Relaxed crystal structures

LaSb5O9 (Cm), relaxed in r2SCAN+rVV10:
{"group": "Cm", "cell": {"a": 19.508, "b": 4.065, "c": 6.149, "beta": 96.49}, "sites": [["La", "2a", 0, 0, 0], ["Sb", "2a", 0.1807, 0, 0.4323], ["Sb", "2a", 0.3354, 0, 0.0194], ["Sb", "2a", 0.5005, 0, 0.5022], ["Sb", "2a", 0.6554, 0, 0.8493], ["Sb", "2a", 0.8586, 0, 0.5777], ["O", "2a", 0.091, 0, 0.2518], ["O", "2a", 0.1397, 0, -0.2662], ["O", "2a", 0.2893, 0, 0.7207], ["O", "2a", 0.4061, 0, 0.6013], ["O", "2a", 0.4389, 0, 0.1083], ["O", "2a", 0.5513, 0, 0.8286], ["O", "2a", 0.6692, 0, 0.5344], ["O", "2a", 0.8656, 0, 0.9091], ["O", "2a", 0.9708, 0, 0.5779]]}

Bi5ScO9 (Cm), relaxed in r2SCAN+rVV10:
{"group": "Cm", "cell": {"a": 18.55, "b": 3.855, "c": 6.748, "beta": 98.71}, "sites": [["Sc", "2a", 0, 0, 0], ["Bi", "2a", 0.1671, 0, 0.382], ["Bi", "2a", 0.3469, 0, 0.0738], ["Bi", "2a", 0.501, 0, 0.5123], ["Bi", "2a", 0.6737, 0, 0.8841], ["Bi", "2a", 0.8421, 0, 0.6161], ["O", "2a", 0.0549, 0, 0.3058], ["O", "2a", 0.1666, 0, 0.0517], ["O", "2a", 0.2923, 0, 0.752], ["O", "2a", 0.3837, 0, 0.4409], ["O", "2a", 0.4623, 0, 0.0959], ["O", "2a", 0.5616, 0, 0.8645], ["O", "2a", 0.6567, 0, 0.5452], ["O", "2a", 0.8791, 0, 0.9533], ["O", "2a", 0.9641, 0, 0.6771]]}

LaAs5O9 (Cm), relaxed in r2SCAN+rVV10:
{"group": "Cm", "cell": {"a": 18.125, "b": 4.001, "c": 7.337, "beta": 112.74}, "sites": [["La", "2a", 0, 0, 0], ["As", "2a", 0.1282, 0, 0.4575], ["As", "2a", 0.3283, 0, -0.1038], ["As", "2a", 0.4503, 0, 0.4769], ["As", "2a", 0.6641, 0, 0.9353], ["As", "2a", 0.8206, 0, 0.5691], ["O", "2a", 0.0246, 0, 0.3692], ["O", "2a", 0.1392, 0, 0.2377], ["O", "2a", 0.3245, 0, 0.6438], ["O", "2a", 0.3626, 0, 0.3009], ["O", "2a", 0.4324, 0, 0.0185], ["O", "2a", 0.5664, 0, 0.9127], ["O", "2a", 0.6554, 0, 0.6993], ["O", "2a", 0.8379, 0, 0.8344], ["O", "2a", 0.9255, 0, 0.6138]]}

As2O3 (P21/c), relaxed in r2SCAN+rVV10:
{"group": "P2_1/n", "cell": {"a": 5.286, "b": 12.845, "c": 4.525, "beta": 94.56}, "sites": [["As", "4e", 0.2588, 0.099, 0.0439], ["As", "4e", 0.3506, 0.3519, 0.0058], ["O", "4e", 0.4321, 0.2177, 0.073], ["O", "4e", 0.6563, 0.4002, 0.1569], ["O", "4e", 0.9491, 0.1399, 0.1362]]}

ScSb5O9 (Cm), relaxed in r2SCAN+rVV10:
{"group": "Cm", "cell": {"a": 19.217, "b": 3.907, "c": 6.214, "beta": 100.88}, "sites": [["Sc", "2a", 0, 0, 0], ["Sb", "2a", 0.1736, 0, 0.4229], ["Sb", "2a", 0.3472, 0, 0.0214], ["Sb", "2a", 0.5039, 0, 0.5373], ["Sb", "2a", 0.662, 0, 0.8619], ["Sb", "2a", 0.8525, 0, 0.5746], ["O", "2a", 0.0756, 0, 0.2584], ["O", "2a", 0.1418, 0, -0.2674], ["O", "2a", 0.2939, 0, 0.7173], ["O", "2a", 0.4005, 0, 0.5432], ["O", "2a", 0.4537, 0, 0.07], ["O", "2a", 0.5581, 0, 0.8661], ["O", "2a", 0.6705, 0, 0.5421], ["O", "2a", 0.8752, 0, 0.9119], ["O", "2a", 0.9744, 0, 0.6467]]}

LaBi5O9 (Cm), relaxed in r2SCAN+rVV10:
{"group": "Cm", "cell": {"a": 19.572, "b": 4.231, "c": 6.173, "beta": 95.93}, "sites": [["La", "2a", 0, 0, 0], ["Bi", "2a", 0.1777, 0, 0.4802], ["Bi", "2a", 0.3342, 0, 0.0621], ["Bi", "2a", 0.5013, 0, 0.5019], ["Bi", "2a", 0.6544, 0, 0.9127], ["Bi", "2a", 0.855, 0, 0.6029], ["O", "2a", 0.0807, 0, 0.2887], ["O", "2a", 0.1328, 0, 0.7914], ["O", "2a", 0.2802, 0, 0.7554], ["O", "2a", 0.4016, 0, 0.629], ["O", "2a", 0.4435, 0, 0.1534], ["O", "2a", 0.5479, 0, 0.8788], ["O", "2a", 0.6673, 0, 0.5793], ["O", "2a", 0.8645, 0, 0.9534], ["O", "2a", 0.9675, 0, 0.5895]]}
